Relaxed structures from a DFT study of these cases, among others:
- the reaction Y(OCH3)2* + F* + CH3OH(g) → Y(OCH3)3* + HF(g) at a top Y atom (originally bonded to 8 F) on YF3(010)
- the reaction Y(OCH3)3* → Y vacancy + Y(OCH3)3(g) at a top Y atom (originally bonded to 8 F) on YF3(010)
- the reaction Y* + 3 F* → Y vacancy + YF3(g) at a top Y atom (originally bonded to 8 F) on YF3(010)
- the reaction Y* + 3 F* + 3 CH3OH(g) → Y vacancy + Y(OCH3)3(g) + 3 HF(g) at a top Y atom (originally bonded to 8 F) on YF3(010)
- the etch reaction YF3(s) + 3 CH3OH(g) → Y(OCH3)3(g) + 3 HF(g) of bulk YF3 (Pnma)
- the reaction Y(OCH3)2* + F* + Si(CH3)3(OCH3)(g) → Y(OCH3)3* + SiF(CH3)3(g) at a top Y atom (originally bonded to 8 F) on YF3(010)
- the reaction Y* + 3 F* + 3 Si(CH3)3(OCH3)(g) → Y vacancy + Y(OCH3)3(g) + 3 SiF(CH3)3(g) at a top Y atom (originally bonded to 8 F) on YF3(010)
- a top Y atom (originally bonded to 8 F) carrying 2 OCH3 (the surface has 2 F fewer) on YF3(010)

They can include metastable forms and reference structures, such as a clean host or a free molecule. Learned potentials proposed many of the starting structures, and made any amorphous part.

A slab (3 C, 105 F, 9 H, 3 O and 36 Y atoms), relaxed in r2SCAN+rVV10 with the first 36 atoms held:
156
Lattice="13.0249 0 0 4.3416 12.7437 0 0 0 30" pbc="T T F"
F 1.567 1.014 6
F 5.909 1.014 6
F 10.25 1.014 6
F 4.946 4.2 6
F 9.287 4.2 6
F 13.629 4.2 6
F 5.909 7.386 6
F 10.25 7.386 6
F 14.592 7.386 6
F 4.946 10.572 6
F 9.287 10.572 6
F 13.629 10.572 6
F 3.89 0.137 7.216
F 8.231 0.137 7.216
F 12.573 0.137 7.216
F 2.623 3.323 7.216
F 6.965 3.323 7.216
F 11.306 3.323 7.216
F 3.889 6.509 7.216
F 8.231 6.509 7.216
F 12.573 6.509 7.216
F 6.965 9.695 7.216
F 11.306 9.695 7.216
F 15.648 9.695 7.216
Y 4.694 2.387 7.258
Y 9.035 2.386 7.258
Y 13.377 2.387 7.258
Y 6.161 5.572 7.258
Y 10.502 5.572 7.258
Y 14.844 5.572 7.258
Y 4.694 8.758 7.258
Y 9.035 8.758 7.258
Y 13.377 8.758 7.258
Y 6.161 11.944 7.258
Y 10.502 11.944 7.258
Y 14.844 11.944 7.258
F 1.622 1.058 8.57
F 5.968 1.061 8.569
F 10.298 1.056 8.572
F 4.896 4.243 8.571
F 9.232 4.247 8.577
F 13.58 4.243 8.572
F 5.961 7.428 8.573
F 10.304 7.428 8.572
F 14.641 7.429 8.57
F 4.894 10.616 8.568
F 9.239 10.611 8.574
F 13.573 10.613 8.573
F 3.832 2.139 9.389
F 12.493 2.141 9.379
F 8.167 2.153 9.396
F 2.703 5.332 9.382
F 7.025 5.33 9.415
F 11.377 5.322 9.387
F 3.819 8.513 9.384
F 8.162 8.514 9.395
F 12.497 8.508 9.397
F 7.04 11.697 9.387
F 11.374 11.699 9.39
F 15.716 11.698 9.386
Y 2.47 0.829 10.68
Y 6.811 0.841 10.679
Y 11.143 0.829 10.683
F 1.802 3.038 10.669
F 10.475 3.047 10.705
F 6.148 3.065 10.693
Y 4.055 4.018 10.683
Y 8.398 4.033 10.705
Y 12.736 4.008 10.682
F 4.726 6.235 10.705
F 9.061 6.232 10.667
F 13.4 6.227 10.685
Y 2.458 7.204 10.678
Y 6.799 7.218 10.695
Y 11.138 7.186 10.691
F 6.137 9.422 10.68
F 10.475 9.411 10.702
F 14.81 9.414 10.678
Y 4.052 10.394 10.674
Y 8.398 10.389 10.692
Y 12.724 10.383 10.686
F 4.725 12.597 10.673
F 9.064 12.608 10.686
F 13.398 12.602 10.683
F 3.827 2.145 11.978
F 12.53 2.109 11.95
F 8.167 2.158 11.977
F 2.68 5.316 11.954
F 11.375 5.306 11.973
F 7.079 5.387 12.037
F 3.824 8.519 11.959
F 8.161 8.516 11.992
F 12.478 8.49 11.992
F 7.038 11.693 11.974
F 11.369 11.711 11.97
F 15.72 11.692 11.973
F 1.643 1.038 12.797
F 10.3 1.042 12.796
F 5.977 1.079 12.797
F 4.914 4.245 12.791
F 13.599 4.21 12.778
F 10.227 7.349 12.807
F 14.656 7.448 12.786
F 5.982 7.47 12.837
F 4.904 10.618 12.787
F 9.215 10.632 12.814
F 13.577 10.603 12.788
F 9.212 4.271 12.868
F 12.572 0.136 14.142
Y 4.711 2.403 14.11
Y 9.034 2.377 14.115
Y 13.401 2.363 14.09
F 11.366 3.277 14.069
Y 6.131 5.611 14.139
Y 14.844 5.56 14.083
F 12.654 6.44 14.089
F 3.86 6.485 14.061
Y 13.359 8.746 14.106
Y 4.639 8.777 14.094
Y 9.079 8.759 14.136
F 15.616 9.699 14.139
F 11.328 9.77 14.07
Y 6.178 11.926 14.112
Y 14.84 11.938 14.104
Y 10.502 11.959 14.101
F 3.908 0.136 14.163
F 8.238 0.125 14.156
F 2.632 3.311 14.151
F 6.971 3.354 14.186
Y 10.555 5.546 14.157
F 6.989 9.709 14.222
O 8.21 6.549 14.641
F 1.574 0.989 15.376
F 5.925 1.033 15.373
F 10.256 0.999 15.384
F 4.922 4.215 15.383
F 13.632 4.182 15.368
F 5.659 7.42 15.429
F 14.604 7.38 15.362
O 10.539 7.499 15.392
F 4.909 10.588 15.357
F 9.363 10.561 15.417
F 13.621 10.56 15.373
O 9.459 4.065 15.533
C 8.068 6.518 16.069
H 7.295 5.797 16.391
H 11.218 4.653 16.523
H 12.301 7.341 16.488
H 7.756 7.491 16.465
C 11.343 7.883 16.48
H 11.549 8.964 16.465
C 10.326 3.998 16.642
H 8.986 6.211 16.561
H 10.72 2.989 16.803
H 10.855 7.675 17.441
H 9.819 4.328 17.556

A slab (3 C, 105 F, 9 H, 3 O and 36 Y atoms), relaxed in r2SCAN+rVV10 with the first 36 atoms held:
156
Lattice="13.0249 0 0 4.3416 12.7437 0 0 0 30" pbc="T T F"
F 1.567 1.014 6
F 5.909 1.014 6
F 10.25 1.014 6
F 4.946 4.2 6
F 9.287 4.2 6
F 13.629 4.2 6
F 5.909 7.386 6
F 10.25 7.386 6
F 14.592 7.386 6
F 4.946 10.572 6
F 9.287 10.572 6
F 13.629 10.572 6
F 3.89 0.137 7.216
F 8.231 0.137 7.216
F 12.573 0.137 7.216
F 2.623 3.323 7.216
F 6.965 3.323 7.216
F 11.306 3.323 7.216
F 3.889 6.509 7.216
F 8.231 6.509 7.216
F 12.573 6.509 7.216
F 6.965 9.695 7.216
F 11.306 9.695 7.216
F 15.648 9.695 7.216
Y 4.694 2.387 7.258
Y 9.035 2.386 7.258
Y 13.377 2.387 7.258
Y 6.161 5.572 7.258
Y 10.502 5.572 7.258
Y 14.844 5.572 7.258
Y 4.694 8.758 7.258
Y 9.035 8.758 7.258
Y 13.377 8.758 7.258
Y 6.161 11.944 7.258
Y 10.502 11.944 7.258
Y 14.844 11.944 7.258
F 1.613 1.056 8.57
F 5.962 1.059 8.57
F 10.311 1.064 8.574
F 4.898 4.243 8.57
F 9.237 4.243 8.572
F 13.573 4.245 8.575
F 5.957 7.425 8.571
F 10.3 7.425 8.576
F 14.648 7.432 8.567
F 4.885 10.618 8.571
F 9.233 10.615 8.568
F 13.58 10.612 8.572
F 3.804 2.143 9.374
F 8.171 2.138 9.39
F 12.515 2.151 9.418
F 2.695 5.323 9.38
F 7.047 5.327 9.39
F 11.367 5.33 9.417
F 3.819 8.515 9.392
F 8.157 8.509 9.381
F 12.504 8.51 9.395
F 7.024 11.696 9.384
F 11.384 11.698 9.38
F 15.711 11.708 9.397
Y 2.456 0.827 10.68
Y 6.808 0.825 10.681
Y 11.145 0.852 10.699
F 1.786 3.048 10.713
F 6.139 3.036 10.668
F 10.488 3.063 10.676
Y 4.055 4.007 10.673
Y 8.405 4.008 10.691
Y 12.742 4.041 10.706
F 4.721 6.226 10.68
F 9.072 6.223 10.717
F 13.403 6.236 10.66
Y 2.461 7.198 10.671
Y 6.805 7.198 10.681
Y 11.137 7.212 10.704
F 6.126 9.413 10.68
F 10.474 9.414 10.676
F 14.819 9.418 10.689
Y 4.039 10.393 10.685
Y 8.387 10.391 10.671
Y 12.734 10.388 10.684
F 4.704 12.617 10.689
F 9.058 12.595 10.663
F 13.404 12.611 10.697
F 3.84 2.108 11.941
F 8.174 8.513 11.949
F 8.161 2.141 11.979
F 12.471 2.209 12.038
F 2.689 5.315 11.953
F 7.043 5.298 11.971
F 11.422 5.375 12.047
F 3.795 8.502 11.985
F 12.498 8.516 11.99
F 7.027 11.693 11.969
F 11.362 11.677 11.957
F 15.708 11.722 11.977
F 1.593 1.04 12.784
F 5.959 1.026 12.781
F 10.318 1.098 12.835
F 4.897 4.226 12.767
F 9.338 4.176 12.815
F 5.969 7.446 12.777
F 14.575 7.374 12.768
F 4.879 10.617 12.79
F 9.23 10.614 12.782
F 13.559 10.618 12.798
F 13.549 4.309 12.867
F 10.339 7.459 12.855
F 2.66 3.28 14.019
F 8.187 6.538 14.014
F 3.883 0.129 14.134
F 8.203 0.114 14.094
Y 4.7 2.359 14.076
Y 9.001 2.383 14.149
Y 13.425 2.418 14.136
F 6.913 3.273 14.104
Y 1.914 5.579 14.104
Y 6.159 5.562 14.082
F 3.98 6.456 14.056
Y 4.673 8.752 14.106
Y 8.984 8.769 14.089
Y 13.409 8.758 14.12
F 6.93 9.699 14.128
F 15.659 9.759 14.087
Y 6.145 11.946 14.104
Y 10.499 11.921 14.101
Y 14.831 11.947 14.102
F 12.559 0.161 14.199
Y 10.462 5.592 14.18
F 11.313 9.688 14.202
O 11.343 3.327 14.66
O 12.569 6.575 14.662
F 4.914 4.184 15.345
F 14.939 7.504 15.261
F 10.099 0.908 15.435
F 1.604 1.012 15.376
F 5.913 0.995 15.364
O 9.061 4.301 15.444
F 5.904 7.382 15.362
F 4.937 10.563 15.37
F 9.248 10.578 15.357
F 13.656 10.553 15.392
F 13.952 4.187 15.459
F 9.975 7.396 15.461
C 11.512 3.146 16.074
C 12.523 6.682 16.091
H 12.228 2.331 16.3
H 7.212 4.2 16.399
H 8.006 5.806 16.417
H 12.466 7.732 16.427
C 8.18 4.721 16.459
H 11.62 6.218 16.511
H 10.589 2.847 16.564
H 11.904 4.044 16.552
H 13.386 6.218 16.566
H 8.585 4.508 17.456

A molecule (3 C, 9 H, 3 O and 1 Y atoms), relaxed in r2SCAN+rVV10:
16
pbc="F F F"
Y -0.041 0.013 -0.005
O 0.011 -1.258 -1.588
C 0.052 -2.138 -2.665
H -0.234 -3.154 -2.365
H -0.632 -1.822 -3.462
H 1.059 -2.19 -3.098
O 0.539 1.946 -0.237
C 0.948 3.265 -0.413
H 1.32 3.437 -1.431
H 0.121 3.963 -0.238
H 1.753 3.527 0.285
O -0.613 -0.664 1.823
C -0.989 -1.132 3.079
H -0.382 -0.678 3.872
H -2.039 -0.894 3.292
H -0.875 -2.22 3.152
